Relaxed structures from a DFT study of SiH2OC(CH3)(CHC(CH3)(O)) adsorbed on Mo(111)

They can include metastable forms and reference structures, such as a clean host or a free molecule. Learned potentials proposed many of the starting structures, and made any amorphous part.

A slab (C5H9Mo84O2Si), relaxed in rev-vdW-DF2 with the first 42 atoms held:
101
Lattice="11.7814 0 0 -5.8907 10.203 0 0 0 27.5" pbc="T T F"
Mo 9.257 0.486 6
Mo 1.683 1.943 6
Mo 5.891 3.401 6
Mo -1.683 4.859 6
Mo 2.525 6.316 6
Mo 6.732 7.774 6
Mo -0.841 9.231 6
Mo 6.732 0.972 6.909
Mo -0.841 2.429 6.909
Mo 3.366 3.887 6.909
Mo 7.574 5.344 6.909
Mo 0 6.802 6.909
Mo 4.208 8.26 6.909
Mo -3.366 9.717 6.909
Mo 0 0 7.818
Mo 4.208 1.458 7.818
Mo 8.415 2.915 7.818
Mo 0.842 4.373 7.818
Mo 5.049 5.83 7.818
Mo -2.525 7.288 7.818
Mo 1.683 8.745 7.818
Mo 9.257 0.486 8.727
Mo 1.683 1.943 8.727
Mo 5.891 3.401 8.727
Mo -1.683 4.859 8.727
Mo 2.525 6.316 8.727
Mo 6.732 7.774 8.727
Mo -0.841 9.231 8.727
Mo 6.732 0.972 9.636
Mo -0.841 2.429 9.636
Mo 3.366 3.887 9.636
Mo 7.574 5.344 9.636
Mo 0 6.802 9.636
Mo 4.208 8.26 9.636
Mo -3.366 9.717 9.636
Mo 0 0 10.545
Mo 4.208 1.458 10.545
Mo 8.415 2.915 10.545
Mo 0.842 4.373 10.545
Mo 5.049 5.83 10.545
Mo -2.525 7.288 10.545
Mo 1.683 8.745 10.545
Mo 9.248 0.486 11.469
Mo 1.681 1.943 11.453
Mo 5.89 3.405 11.467
Mo -1.682 4.858 11.47
Mo 2.529 6.318 11.469
Mo 6.733 7.774 11.463
Mo -0.839 9.231 11.472
Mo 6.736 0.968 12.391
Mo -0.851 2.425 12.4
Mo 3.372 3.888 12.402
Mo 7.567 5.341 12.394
Mo -0.003 6.801 12.393
Mo 4.194 8.263 12.362
Mo -3.365 9.712 12.393
Mo 4.199 1.462 13.274
Mo 8.414 2.918 13.303
Mo 0.846 4.361 13.281
Mo 5.032 5.852 13.306
Mo -2.524 7.285 13.295
Mo 1.697 8.74 13.315
Mo 5.865 10.181 13.259
Mo 1.67 1.923 14.157
Mo 2.515 6.312 14.248
Mo 6.713 7.795 14.205
Mo 9.287 0.466 14.255
Mo 5.892 3.387 14.259
Mo -1.66 4.863 14.267
Mo -0.827 9.256 14.273
Mo 6.739 0.971 15.025
Mo -0.875 2.434 15.049
Mo 3.411 3.916 15.047
Mo 7.54 5.353 15.013
Mo -0.003 6.797 15.026
Mo -3.363 9.678 15.017
Mo 4.201 8.252 15.1
Mo -2.52 7.293 15.748
Mo 4.19 1.472 15.822
Mo 8.378 2.935 15.75
Mo 0.85 4.357 15.818
Mo 5.074 5.848 15.818
Mo 1.592 8.753 15.768
Mo 11.757 0.018 15.927
Si 1.729 1.984 16.643
O 4.623 7.554 17.077
H 3.156 1.735 17.42
H 1.307 3.365 17.418
C 5.509 8.562 17.523
H 7.253 7.3 17.611
O 0.953 0.845 17.839
C -0.446 0.832 18.012
C 4.839 9.761 17.955
H 3.747 9.749 18.053
H -0.79 2.962 18.239
C 6.714 8.026 18.252
H -4.385 8.834 18.544
H 9.588 1.916 18.597
C -1.098 2.004 18.676
H 6.387 7.488 19.162
H -0.836 2.017 19.75

A slab (C5H9Mo84O2Si), relaxed in rev-vdW-DF2 with the first 42 atoms held:
101
Lattice="11.7814 0 0 -5.8907 10.203 0 0 0 27.5" pbc="T T F"
Mo 9.257 0.486 6
Mo 1.683 1.943 6
Mo 5.891 3.401 6
Mo -1.683 4.859 6
Mo 2.525 6.316 6
Mo 6.732 7.774 6
Mo -0.841 9.231 6
Mo 6.732 0.972 6.909
Mo -0.841 2.429 6.909
Mo 3.366 3.887 6.909
Mo 7.574 5.344 6.909
Mo 0 6.802 6.909
Mo 4.208 8.26 6.909
Mo -3.366 9.717 6.909
Mo 0 0 7.818
Mo 4.208 1.458 7.818
Mo 8.415 2.915 7.818
Mo 0.842 4.373 7.818
Mo 5.049 5.83 7.818
Mo -2.525 7.288 7.818
Mo 1.683 8.745 7.818
Mo 9.257 0.486 8.727
Mo 1.683 1.943 8.727
Mo 5.891 3.401 8.727
Mo -1.683 4.859 8.727
Mo 2.525 6.316 8.727
Mo 6.732 7.774 8.727
Mo -0.841 9.231 8.727
Mo 6.732 0.972 9.636
Mo -0.841 2.429 9.636
Mo 3.366 3.887 9.636
Mo 7.574 5.344 9.636
Mo 0 6.802 9.636
Mo 4.208 8.26 9.636
Mo -3.366 9.717 9.636
Mo 0 0 10.545
Mo 4.208 1.458 10.545
Mo 8.415 2.915 10.545
Mo 0.842 4.373 10.545
Mo 5.049 5.83 10.545
Mo -2.525 7.288 10.545
Mo 1.683 8.745 10.545
Mo 9.256 0.479 11.46
Mo 1.688 1.948 11.466
Mo 5.89 3.405 11.469
Mo -1.684 4.862 11.47
Mo 2.526 6.316 11.468
Mo 6.732 7.765 11.458
Mo -0.845 9.224 11.471
Mo 6.731 0.967 12.381
Mo -0.855 2.434 12.382
Mo 3.376 3.885 12.399
Mo 7.578 5.336 12.393
Mo -0.007 6.793 12.394
Mo 4.204 8.245 12.393
Mo -3.368 9.71 12.399
Mo -0.001 0.009 13.264
Mo 4.204 1.454 13.296
Mo 8.397 2.929 13.264
Mo 0.848 4.368 13.298
Mo 5.078 5.817 13.311
Mo -2.556 7.261 13.321
Mo 1.675 8.732 13.296
Mo 9.256 0.489 14.225
Mo 1.659 1.946 14.239
Mo -1.701 4.862 14.236
Mo 2.534 6.304 14.247
Mo 6.723 7.77 14.16
Mo -0.859 9.189 14.245
Mo 5.906 3.393 14.259
Mo 6.733 0.949 15.004
Mo -0.872 2.449 14.998
Mo 3.388 3.892 15.025
Mo -0.019 6.782 15.03
Mo 4.162 8.259 15.026
Mo -3.346 9.776 15.03
Mo 7.606 5.274 15.224
Mo 4.201 1.453 15.749
Mo 0.863 4.375 15.741
Mo 11.715 0.059 15.8
Mo 1.67 8.736 15.751
Mo 8.411 2.735 15.86
Mo 5.111 5.813 15.859
Mo -2.576 7.342 15.897
Si 6.777 8.068 16.6
H -3.468 8.27 17.291
H 6.191 9.335 17.448
C 6.642 5.531 17.515
C 8.137 5.554 17.584
O 6.1 6.87 17.679
O 8.458 3.198 17.816
C 8.925 4.423 17.901
H -0.791 3.86 17.972
H -3.224 6.476 18.027
H 6.196 3.583 18.345
H 4.8 4.693 18.306
H -1.091 5.589 18.388
C -1.48 4.566 18.474
C 5.892 4.628 18.475
H -1.515 4.274 19.537
H 6.083 4.943 19.517

A slab (C5H9Mo84O2Si), relaxed in rev-vdW-DF2 with the first 42 atoms held:
101
Lattice="11.7814 0 0 -5.8907 10.203 0 0 0 27.5" pbc="T T F"
Mo 9.257 0.486 6
Mo 1.683 1.943 6
Mo 5.891 3.401 6
Mo -1.683 4.859 6
Mo 2.525 6.316 6
Mo 6.732 7.774 6
Mo -0.841 9.231 6
Mo 6.732 0.972 6.909
Mo -0.841 2.429 6.909
Mo 3.366 3.887 6.909
Mo 7.574 5.344 6.909
Mo 0 6.802 6.909
Mo 4.208 8.26 6.909
Mo -3.366 9.717 6.909
Mo 0 0 7.818
Mo 4.208 1.458 7.818
Mo 8.415 2.915 7.818
Mo 0.842 4.373 7.818
Mo 5.049 5.83 7.818
Mo -2.525 7.288 7.818
Mo 1.683 8.745 7.818
Mo 9.257 0.486 8.727
Mo 1.683 1.943 8.727
Mo 5.891 3.401 8.727
Mo -1.683 4.859 8.727
Mo 2.525 6.316 8.727
Mo 6.732 7.774 8.727
Mo -0.841 9.231 8.727
Mo 6.732 0.972 9.636
Mo -0.841 2.429 9.636
Mo 3.366 3.887 9.636
Mo 7.574 5.344 9.636
Mo 0 6.802 9.636
Mo 4.208 8.26 9.636
Mo -3.366 9.717 9.636
Mo 0 0 10.545
Mo 4.208 1.458 10.545
Mo 8.415 2.915 10.545
Mo 0.842 4.373 10.545
Mo 5.049 5.83 10.545
Mo -2.525 7.288 10.545
Mo 1.683 8.745 10.545
Mo 9.256 0.483 11.453
Mo 1.683 1.946 11.469
Mo 5.889 3.401 11.468
Mo -1.683 4.864 11.467
Mo 2.523 6.316 11.466
Mo 6.734 7.773 11.472
Mo -0.848 9.233 11.471
Mo 6.726 0.964 12.4
Mo -0.837 2.43 12.397
Mo 3.357 3.88 12.395
Mo 7.571 5.347 12.387
Mo -0.005 6.804 12.363
Mo 4.213 8.25 12.385
Mo -3.361 9.716 12.399
Mo 11.772 0.004 13.278
Mo 4.207 1.464 13.309
Mo 8.411 2.904 13.28
Mo 0.821 4.388 13.31
Mo 5.05 5.828 13.296
Mo -2.506 7.291 13.32
Mo 1.664 8.726 13.272
Mo 9.245 0.483 14.148
Mo -1.71 4.856 14.219
Mo 2.503 6.313 14.212
Mo -0.813 9.216 14.25
Mo 1.683 1.942 14.267
Mo 5.906 3.412 14.26
Mo 6.748 7.806 14.27
Mo 6.697 0.951 15.041
Mo -0.815 2.474 15.047
Mo 3.327 3.894 15.032
Mo 7.576 5.349 15.022
Mo 4.214 8.228 15.027
Mo -3.361 9.723 15.031
Mo 0.012 6.799 15.097
Mo 5.065 5.81 15.738
Mo -0.024 0.045 15.812
Mo 4.201 1.472 15.758
Mo 8.395 2.897 15.825
Mo 0.825 4.39 15.827
Mo -2.612 7.301 15.775
Mo 1.776 8.65 15.92
Si 9.237 0.546 16.634
O 0.084 6.079 17.074
H 10.679 0.388 17.382
H 8.788 1.895 17.441
C 0.616 7.323 17.486
H 2.499 6.297 17.768
C 2.024 7.287 17.799
H -1.304 8.274 17.831
O 2.436 9.666 17.866
C 2.925 8.354 17.95
H 5.06 8.757 18.238
C -0.343 8.102 18.354
H 4.552 7.07 18.518
C 4.25 8.124 18.62
H 0.065 9.091 18.606
H -0.546 7.548 19.288
H 4.133 8.339 19.698

A slab (C5H9Mo84O2Si), relaxed in rev-vdW-DF2 with the first 42 atoms held:
101
Lattice="11.7814 0 0 -5.8907 10.203 0 0 0 27.5" pbc="T T F"
Mo 9.257 0.486 6
Mo 1.683 1.943 6
Mo 5.891 3.401 6
Mo -1.683 4.859 6
Mo 2.525 6.316 6
Mo 6.732 7.774 6
Mo -0.841 9.231 6
Mo 6.732 0.972 6.909
Mo -0.841 2.429 6.909
Mo 3.366 3.887 6.909
Mo 7.574 5.344 6.909
Mo 0 6.802 6.909
Mo 4.208 8.26 6.909
Mo -3.366 9.717 6.909
Mo 0 0 7.818
Mo 4.208 1.458 7.818
Mo 8.415 2.915 7.818
Mo 0.842 4.373 7.818
Mo 5.049 5.83 7.818
Mo -2.525 7.288 7.818
Mo 1.683 8.745 7.818
Mo 9.257 0.486 8.727
Mo 1.683 1.943 8.727
Mo 5.891 3.401 8.727
Mo -1.683 4.859 8.727
Mo 2.525 6.316 8.727
Mo 6.732 7.774 8.727
Mo -0.841 9.231 8.727
Mo 6.732 0.972 9.636
Mo -0.841 2.429 9.636
Mo 3.366 3.887 9.636
Mo 7.574 5.344 9.636
Mo 0 6.802 9.636
Mo 4.208 8.26 9.636
Mo -3.366 9.717 9.636
Mo 0 0 10.545
Mo 4.208 1.458 10.545
Mo 8.415 2.915 10.545
Mo 0.842 4.373 10.545
Mo 5.049 5.83 10.545
Mo -2.525 7.288 10.545
Mo 1.683 8.745 10.545
Mo -0.843 9.229 11.438
Mo 9.261 0.489 11.473
Mo 1.682 1.948 11.479
Mo 5.896 3.397 11.464
Mo -1.687 4.853 11.47
Mo 2.52 6.306 11.464
Mo 6.732 7.785 11.47
Mo 6.73 0.974 12.39
Mo -0.836 2.428 12.406
Mo 3.365 3.878 12.365
Mo 7.558 5.334 12.396
Mo 0.001 6.788 12.383
Mo 4.217 8.255 12.394
Mo -3.369 9.719 12.397
Mo 5.033 5.814 13.238
Mo 4.191 1.482 13.263
Mo 8.4 2.908 13.306
Mo 0.864 4.367 13.312
Mo -2.544 7.28 13.272
Mo 1.697 8.752 13.27
Mo -5.883 10.201 13.321
Mo -0.853 9.236 14.072
Mo 5.836 3.397 14.243
Mo 2.556 6.333 14.208
Mo 9.261 0.471 14.262
Mo 1.734 1.95 14.269
Mo -1.702 4.859 14.254
Mo 6.718 7.729 14.256
Mo 6.696 0.986 15.046
Mo -0.837 2.438 15.029
Mo 7.52 5.347 15.026
Mo 0 6.793 15.016
Mo 4.215 8.229 15.035
Mo 3.39 3.923 15.132
Mo -3.367 9.738 15.068
Mo 8.402 2.913 15.747
Mo 0.723 4.417 15.781
Mo -2.538 7.267 15.814
Mo 1.675 8.757 15.803
Mo 5.883 10.198 15.757
Mo 5.024 5.818 15.931
Mo 4.265 1.336 16.075
Si -0.82 9.107 16.512
C 3.569 4.565 17.436
H -1.771 8.151 17.421
H 0.528 8.943 17.413
C 3.663 3.103 17.597
H 2.091 6.161 17.644
H 2.694 2.615 17.765
O 4.699 5.319 17.772
H 6.474 3.632 17.942
H 1.429 4.498 17.958
O 4.514 1.017 18.117
C 4.758 2.328 18.085
C 2.322 5.167 18.058
H 6.787 1.982 18.618
C 6.082 2.824 18.578
H 2.456 5.267 19.151
H 5.973 3.245 19.592

A slab (C5H9Mo84O2Si), relaxed in rev-vdW-DF2 with the first 42 atoms held:
101
Lattice="11.7814 0 0 -5.8907 10.203 0 0 0 27.5" pbc="T T F"
Mo 9.257 0.486 6
Mo 1.683 1.943 6
Mo 5.891 3.401 6
Mo -1.683 4.859 6
Mo 2.525 6.316 6
Mo 6.732 7.774 6
Mo -0.841 9.231 6
Mo 6.732 0.972 6.909
Mo -0.841 2.429 6.909
Mo 3.366 3.887 6.909
Mo 7.574 5.344 6.909
Mo 0 6.802 6.909
Mo 4.208 8.26 6.909
Mo -3.366 9.717 6.909
Mo 0 0 7.818
Mo 4.208 1.458 7.818
Mo 8.415 2.915 7.818
Mo 0.842 4.373 7.818
Mo 5.049 5.83 7.818
Mo -2.525 7.288 7.818
Mo 1.683 8.745 7.818
Mo 9.257 0.486 8.727
Mo 1.683 1.943 8.727
Mo 5.891 3.401 8.727
Mo -1.683 4.859 8.727
Mo 2.525 6.316 8.727
Mo 6.732 7.774 8.727
Mo -0.841 9.231 8.727
Mo 6.732 0.972 9.636
Mo -0.841 2.429 9.636
Mo 3.366 3.887 9.636
Mo 7.574 5.344 9.636
Mo 0 6.802 9.636
Mo 4.208 8.26 9.636
Mo -3.366 9.717 9.636
Mo 0 0 10.545
Mo 4.208 1.458 10.545
Mo 8.415 2.915 10.545
Mo 0.842 4.373 10.545
Mo 5.049 5.83 10.545
Mo -2.525 7.288 10.545
Mo 1.683 8.745 10.545
Mo 9.258 0.487 11.453
Mo 1.684 1.939 11.467
Mo 5.89 3.403 11.467
Mo -1.678 4.866 11.466
Mo 2.524 6.317 11.465
Mo 6.733 7.769 11.475
Mo -0.845 9.233 11.47
Mo 6.729 0.97 12.394
Mo -0.834 2.427 12.392
Mo 3.369 3.885 12.391
Mo 7.577 5.346 12.38
Mo -0.002 6.801 12.386
Mo 4.207 8.248 12.4
Mo -3.365 9.706 12.395
Mo 8.415 2.943 13.244
Mo 4.203 1.449 13.3
Mo 0.844 4.372 13.297
Mo 5.054 5.83 13.302
Mo -2.543 7.273 13.307
Mo 1.684 8.752 13.271
Mo 5.875 10.194 13.285
Mo 9.255 0.506 14.171
Mo 5.904 3.405 14.214
Mo -1.706 4.851 14.237
Mo 6.733 7.768 14.25
Mo 1.68 1.913 14.264
Mo 2.515 6.318 14.257
Mo -0.831 9.211 14.265
Mo 6.713 0.991 15.041
Mo -0.798 2.457 15.02
Mo 3.37 3.891 15.015
Mo -0.012 6.797 15.018
Mo -3.37 9.698 15.038
Mo 7.547 5.323 15.093
Mo 4.2 8.205 15.051
Mo 4.194 1.444 15.748
Mo 0.86 4.375 15.751
Mo 5.002 5.803 15.824
Mo -2.457 7.361 15.794
Mo 1.679 8.729 15.822
Mo 5.845 10.193 15.824
Mo 8.455 2.883 15.865
Si 9.214 0.39 16.671
O 6.471 5.301 17.209
H 10.646 0.098 17.419
H 2.415 9.453 17.438
H -3.824 7.309 17.63
C 7.69 5.157 17.718
O 8.898 1.692 17.824
C 7.736 2.566 17.838
C 8.282 3.914 18.009
H 6.21 1.077 18.16
C -3.428 6.426 18.192
H -2.323 6.354 18.153
H 5.68 2.78 18.339
H 9.298 3.977 18.415
C 6.504 2.073 18.531
H -3.689 6.641 19.243
H 6.653 2.009 19.625
